Relaxed surfaces of BaLi2O2 (P4/mbm)

Miller indices refer to the conventional cell with roughly a = 6.3 Å, c = 3.6 Å. A slab's termination, or an adsorbate's site, needn't be the most stable one. Unless it was free, the lattice is the bulk crystal's, which may come from another functional.

A (001) slab (12 Ba, 24 Li and 24 O atoms), relaxed in r2SCAN with the first 24 atoms held:
60
Lattice="8.7051 0 0 0 8.7051 0 0 0 26.9328" pbc="T T F"
Ba 0 0 11.611
Ba 4.353 0 11.611
Ba 0 4.353 11.611
Ba 4.353 4.353 11.611
O 6.529 0.628 13.466
Li 2.176 1.156 13.466
O 0.628 2.176 13.466
O 3.724 2.176 13.466
Li 5.509 2.176 13.466
Li 7.549 2.176 13.466
Li 2.176 3.196 13.466
O 6.529 3.724 13.466
O 2.176 4.981 13.466
Li 6.529 5.509 13.466
Li 1.156 6.529 13.466
Li 3.196 6.529 13.466
O 4.981 6.529 13.466
O 8.077 6.529 13.466
Li 6.529 7.549 13.466
O 2.176 8.077 13.466
Ba 0 0 15.322
Ba 4.353 0 15.322
Ba 0 4.353 15.322
Ba 4.353 4.353 15.322
Ba 0 0 7.94
Ba 4.353 0 7.94
O 6.529 0.861 8.89
O 2.176 7.844 8.89
Li 5.444 2.402 9.448
Li 7.614 2.402 9.448
Li 1.091 6.303 9.448
Li 3.261 6.303 9.448
Li 2.176 0.858 9.608
Li 2.176 3.101 9.562
Li 6.529 5.604 9.562
Li 6.529 7.847 9.608
O 0.637 1.78 9.665
O 3.716 1.78 9.665
O 4.989 6.925 9.665
O 8.068 6.925 9.665
O 6.529 3.803 10.091
O 2.176 4.902 10.091
O 6.529 0.549 16.842
O 2.176 8.156 16.842
O 0.637 2.572 17.267
O 3.716 2.572 17.267
Li 2.176 3.495 17.325
Li 6.529 5.21 17.325
O 4.989 6.133 17.267
O 8.068 6.133 17.267
Li 2.176 1.251 17.371
Li 6.529 7.454 17.371
Li 5.444 1.95 17.485
Li 7.614 1.95 17.485
Li 1.091 6.755 17.485
Li 3.261 6.755 17.485
O 6.529 3.491 18.043
O 2.176 5.214 18.043
Ba 0 4.353 18.993
Ba 4.353 4.353 18.993

A (101) slab (16 Ba, 32 Li and 32 O atoms), relaxed in r2SCAN with the first 30 atoms held:
80
Lattice="7.1875 0 0 0 12.3108 0 0 0 28.5123" pbc="T T F"
O 3.811 4.172 12.102
O 3.811 10.328 12.102
Li 3.492 2.356 12.295
Li 3.492 8.512 12.295
Ba 6.468 3.078 12.667
Ba 6.468 9.233 12.667
Li 2.256 3.799 13.04
Li 2.256 9.955 13.04
O 1.937 1.983 13.232
O 1.937 8.138 13.232
O 1.176 5.061 13.691
O 1.176 11.216 13.691
Li 0.856 0.721 13.884
Li 0.856 6.877 13.884
Ba 3.832 0 14.256
Ba 3.832 6.155 14.256
Li 6.808 5.434 14.629
Li 6.808 11.589 14.629
O 6.488 1.095 14.821
O 6.488 7.25 14.821
O 5.727 4.172 15.28
O 5.727 10.328 15.28
Li 5.408 2.356 15.473
Li 5.408 8.512 15.473
Ba 1.196 3.078 15.845
Ba 1.196 9.233 15.845
Li 4.172 3.799 16.218
Li 4.172 9.955 16.218
O 3.852 1.983 16.41
O 3.852 8.138 16.41
Ba 0.226 12.3 7.993
Li 2.355 5.696 8.118
Li 3.044 11.719 8.354
O 2.48 1.046 8.641
Li 1.4 2.513 8.673
O 2.805 7.24 8.828
Li 1.446 8.455 8.87
O 1.969 10.414 8.924
O 1.938 4.214 9.011
O 6.75 2.114 9.114
Ba 4.183 3.087 9.534
Li 0.097 3.981 9.479
Ba 4.39 8.868 9.562
Li 0.358 10.013 9.851
O 7.119 8.286 10.08
O 6.498 11.467 10.211
Li 6.008 0.934 10.34
Li 6.191 6.812 10.582
O 6.477 4.964 10.753
Ba 1.784 6.092 10.992
Ba 2.045 12.228 11.128
Li 4.995 11.61 11.343
O 4.556 1.128 11.512
Li 4.89 5.464 11.498
O 4.67 7.297 11.706
O 2.994 11.169 16.806
Li 2.774 0.691 17.014
O 3.108 5.028 17
Li 2.669 6.856 17.169
Ba 5.619 6.238 17.385
Ba 5.88 0.064 17.52
O 1.187 1.191 17.759
Li 1.473 11.655 17.931
Li 1.655 5.221 18.172
O 1.166 6.999 18.301
O 0.545 10.18 18.433
Li 0.119 8.454 18.661
Li 0.379 2.174 19.033
Ba 3.481 3.068 18.979
Ba 3.274 9.598 18.951
O 0.914 4.042 19.398
O 5.726 1.942 19.502
O 5.695 8.053 19.589
Li 6.218 10.011 19.642
O 4.859 11.226 19.684
Li 6.264 3.642 19.839
O 5.184 5.11 19.871
Li 4.62 6.747 20.158
Li 5.309 0.459 20.394
Ba 0.25 6.167 20.52

A (102) slab (24 Ba, 48 Li and 48 O atoms), relaxed in r2SCAN with the first 46 atoms held:
120
Lattice="12.3108 0 0 0 12.858 0 0 0 26.4591" pbc="T T F"
Li 5.434 5.244 11.245
Li 11.589 5.244 11.245
Ba 3.078 10.982 11.453
Ba 9.233 10.982 11.453
Li 0.721 3.863 11.661
Li 6.877 3.863 11.661
O 5.061 3.505 11.769
O 11.216 3.505 11.769
O 1.983 2.655 12.025
O 8.138 2.655 12.025
Li 3.799 2.297 12.133
Li 9.955 2.297 12.133
Ba 0 8.036 12.341
Ba 6.155 8.036 12.341
Li 2.356 0.916 12.55
Li 8.512 0.916 12.55
O 4.172 0.558 12.657
O 10.328 0.558 12.657
O 1.095 12.566 12.914
O 7.25 12.566 12.914
Li 5.434 12.208 13.021
Li 11.589 12.208 13.021
Ba 3.078 5.089 13.23
Ba 9.233 5.089 13.23
Li 0.721 10.827 13.438
Li 6.877 10.827 13.438
O 5.061 10.47 13.545
O 11.216 10.47 13.545
O 1.983 9.619 13.802
O 8.138 9.619 13.802
Li 3.799 9.262 13.91
Li 9.955 9.262 13.91
Ba 0 2.142 14.118
Ba 6.155 2.142 14.118
Li 2.356 7.88 14.326
Li 8.512 7.88 14.326
O 4.172 7.523 14.434
O 10.328 7.523 14.434
O 1.095 6.672 14.69
O 7.25 6.672 14.69
Li 5.434 6.315 14.798
Li 11.589 6.315 14.798
Ba 3.078 12.053 15.006
Ba 9.233 12.053 15.006
Li 0.721 4.934 15.214
Li 6.877 4.934 15.214
Li 6.753 2.097 7.797
Li 0.561 2.201 7.841
Ba 3.047 10.199 7.863
Li 3.951 1.095 8.137
Li 10.078 1.044 8.323
O 2.113 1.667 8.537
O 5.154 2.441 8.488
O 11.271 2.459 8.537
O 8.239 1.542 8.604
O 4.044 12.14 8.849
Li 8.508 12.505 8.946
Ba 0.014 6.926 8.994
Ba 6.373 6.897 8.964
O 5.207 9.194 8.961
Li 5.573 11.164 9.034
Li 2.281 12.774 8.95
Li 11.558 10.986 9.186
O 1.261 11.329 9.437
O 10.341 12.317 9.414
Li 7.071 9.72 9.512
Ba 3.289 3.559 9.582
Ba 9.384 3.559 9.603
O 2.128 8.34 9.611
Li 3.941 8.171 9.796
O 11.462 9.097 9.834
Li 0.857 9.631 9.784
O 7.206 11.498 9.793
Li 9.87 8.245 10
O 8.011 8.301 10.147
Ba 12.217 0.908 10.452
Ba 6.255 0.965 10.458
O 10.414 6.44 10.614
Li 2.538 6.764 10.601
O 4.394 6.61 10.674
Li 8.627 6.693 10.787
O 1.098 5.731 11.127
O 7.248 5.614 11.176
O 11.213 4.447 15.332
O 5.062 4.564 15.283
Li 3.684 3.484 15.672
O 7.917 3.568 15.785
O 1.897 3.738 15.845
Li 9.773 3.414 15.858
Ba 6.056 9.213 16.001
Ba 0.093 9.269 16.008
O 4.3 1.877 16.312
Li 2.44 1.933 16.459
O 0.848 1.08 16.625
Li 11.453 0.547 16.675
Li 8.37 2.007 16.663
O 5.104 11.538 16.666
O 10.183 1.837 16.848
Li 5.24 0.458 16.947
Ba 2.926 6.618 16.856
Ba 9.022 6.618 16.877
O 1.97 10.719 17.045
O 11.05 11.707 17.023
Li 0.752 12.05 17.273
Li 6.738 11.872 17.426
O 7.104 0.983 17.498
Ba 5.938 3.281 17.495
Ba 12.296 3.251 17.465
Li 10.03 10.262 17.509
Li 3.802 10.53 17.514
O 8.267 10.896 17.61
O 1.04 7.718 17.922
O 10.198 8.511 17.922
O 4.072 8.635 17.855
O 7.157 7.736 17.971
Li 2.233 9.134 18.136
Li 8.36 9.083 18.322
Li 11.75 7.976 18.618
Ba 9.264 12.837 18.596
Li 5.558 8.081 18.662

A (201) slab (10 Ba, 20 Li and 20 O atoms), relaxed in r2SCAN with the first 14 atoms held:
50
Lattice="6.1554 0 0 0 9.6423 0 0 0 26.5343" pbc="T T F"
Li 5.434 2.78 11.527
Li 3.799 7.602 11.527
Li 0.721 1.859 12.638
Li 2.356 6.68 12.638
O 5.061 1.621 12.925
O 4.172 6.442 12.925
Ba 3.078 3.748 13.267
Ba 0 8.569 13.267
O 1.983 1.054 13.609
O 1.095 5.875 13.609
Li 3.799 0.816 13.896
Li 5.434 5.637 13.896
Li 0.721 4.716 15.007
Li 2.356 9.537 15.007
Li 2.53 0.748 7.839
Li 0.548 5.569 7.839
O 4.194 0.837 8.329
O 5.039 5.658 8.329
Ba 5.983 2.563 8.7
Ba 3.25 7.384 8.7
Li 3.725 4.536 8.81
Li 5.508 9.357 8.81
O 1.144 0.282 8.864
O 1.934 5.103 8.864
Li 2.336 3.874 10.238
Li 0.742 8.696 10.238
O 4.157 3.472 10.424
O 5.076 8.293 10.424
Ba 3.11 0.897 10.801
Ba 6.123 5.718 10.801
O 1.079 2.998 11.197
O 1.999 7.819 11.197
O 5.076 4.498 15.337
O 4.157 9.319 15.337
Ba 0.032 1.778 15.733
Ba 3.046 6.599 15.733
O 1.998 4.024 16.11
O 1.079 8.845 16.11
Li 3.819 3.622 16.296
Li 5.414 8.443 16.296
O 4.221 2.393 17.67
Li 2.43 2.961 17.725
O 5.012 7.214 17.67
Li 0.647 7.782 17.725
Ba 2.906 0.112 17.835
Ba 0.172 4.934 17.835
O 1.116 1.838 18.205
O 1.961 6.659 18.205
Li 5.608 1.927 18.696
Li 3.625 6.748 18.696

A (101) slab (8 Ba, 16 Li and 16 O atoms), relaxed in r2SCAN with the first 16 atoms held:
40
Lattice="6.1554 0 0 0 7.1875 0 0 0 28.0536" pbc="T T F"
Ba 0 3.832 11.643
Li 0.721 6.808 12.016
O 5.061 6.488 12.208
O 1.983 5.727 12.667
Li 3.799 5.408 12.86
Ba 3.078 1.196 13.232
Li 2.356 4.172 13.605
O 4.172 3.852 13.797
O 1.095 3.092 14.256
Li 5.434 2.772 14.449
Ba 0 5.748 14.821
Li 0.721 1.536 15.194
O 5.061 1.217 15.386
O 1.983 0.456 15.845
Li 3.799 0.136 16.038
Ba 3.078 3.112 16.41
Li 5.592 5.944 7.794
O 0.989 6.712 8.322
Ba 0.341 1.874 8.674
O 5.102 4.598 8.877
Li 0.794 4.927 8.885
Li 3.788 3.397 9.182
O 1.981 3.794 9.666
Ba 3.081 6.273 9.956
O 4.266 1.742 10.137
Li 2.533 2.274 10.535
Li 5.421 0.791 11.164
O 1.12 1.303 11.236
O 4.198 5.642 16.818
Li 2.344 6.154 16.889
Li 5.61 4.67 17.519
O 1.189 5.203 17.917
Ba 0.003 0.671 18.097
O 5.059 3.15 18.387
Li 0.71 3.547 18.872
Li 3.872 2.017 19.169
O 2.025 2.346 19.177
Ba 3.419 5.07 19.38
O 4.066 0.232 19.732
Li 2.515 1 20.26

A (001) slab (20 Ba, 40 Li and 40 O atoms), relaxed in r2SCAN with the first 24 atoms held:
100
Lattice="8.7051 0 0 0 8.7051 0 0 0 34.3547" pbc="T T F"
Ba 0 0 15.322
Ba 4.353 0 15.322
Ba 0 4.353 15.322
Ba 4.353 4.353 15.322
O 6.529 0.628 17.177
Li 2.176 1.156 17.177
O 0.628 2.176 17.177
O 3.724 2.176 17.177
Li 5.509 2.176 17.177
Li 7.549 2.176 17.177
Li 2.176 3.196 17.177
O 6.529 3.724 17.177
O 2.176 4.981 17.177
Li 6.529 5.509 17.177
Li 1.156 6.529 17.177
Li 3.196 6.529 17.177
O 4.981 6.529 17.177
O 8.077 6.529 17.177
Li 6.529 7.549 17.177
O 2.176 8.077 17.177
Ba 0 0 19.033
Ba 4.353 0 19.033
Ba 0 4.353 19.033
Ba 4.353 4.353 19.033
Ba 0 0 7.969
Ba 4.353 0 7.969
O 6.529 0.836 8.915
O 2.176 7.87 8.915
Li 5.458 2.362 9.443
Li 7.599 2.362 9.443
Li 1.106 6.343 9.443
Li 3.247 6.343 9.443
Li 2.176 3.113 9.488
Li 6.529 5.592 9.488
O 0.641 1.849 9.64
O 3.711 1.849 9.64
O 4.994 6.856 9.64
O 8.064 6.856 9.64
Li 2.176 0.89 9.658
Li 6.529 7.815 9.658
O 6.529 3.79 10.075
O 2.176 4.915 10.075
Ba 0 4.353 11.442
Ba 4.353 4.353 11.442
Ba 0 0 11.689
Ba 4.353 0 11.689
O 6.529 0.654 13.168
O 2.176 8.051 13.168
Li 2.176 1.136 13.412
Li 5.507 2.223 13.418
Li 7.551 2.223 13.418
Li 1.154 6.482 13.418
Li 3.198 6.482 13.418
Li 6.529 7.569 13.412
O 0.63 2.118 13.453
O 3.722 2.118 13.453
Li 2.176 3.197 13.465
Li 6.529 5.508 13.465
O 4.983 6.587 13.453
O 8.075 6.587 13.453
O 6.529 3.729 13.692
O 2.176 4.976 13.692
O 6.529 0.623 20.663
O 2.176 8.082 20.663
Li 2.176 1.156 20.89
Li 5.507 2.13 20.937
Li 7.551 2.13 20.937
O 0.63 2.234 20.902
O 3.722 2.234 20.902
Li 2.176 3.216 20.943
Li 6.529 5.489 20.943
O 4.983 6.471 20.902
O 8.075 6.471 20.902
Li 1.154 6.575 20.937
Li 3.198 6.575 20.937
Li 6.529 7.55 20.89
O 6.529 3.698 21.186
O 2.176 5.007 21.186
Ba 0 4.353 22.666
Ba 4.353 4.353 22.666
Ba 0 0 22.913
Ba 4.353 0 22.913
O 6.529 0.563 24.279
O 2.176 8.142 24.279
O 0.641 2.504 24.715
O 3.711 2.504 24.715
Li 2.176 3.462 24.697
Li 6.529 5.243 24.697
O 4.994 6.201 24.715
O 8.064 6.201 24.715
Li 2.176 1.24 24.867
Li 5.458 1.991 24.911
Li 7.599 1.991 24.911
Li 1.106 6.714 24.911
Li 3.247 6.714 24.911
Li 6.529 7.466 24.867
O 6.529 3.517 25.44
O 2.176 5.188 25.44
Ba 0 4.353 26.386
Ba 4.353 4.353 26.386
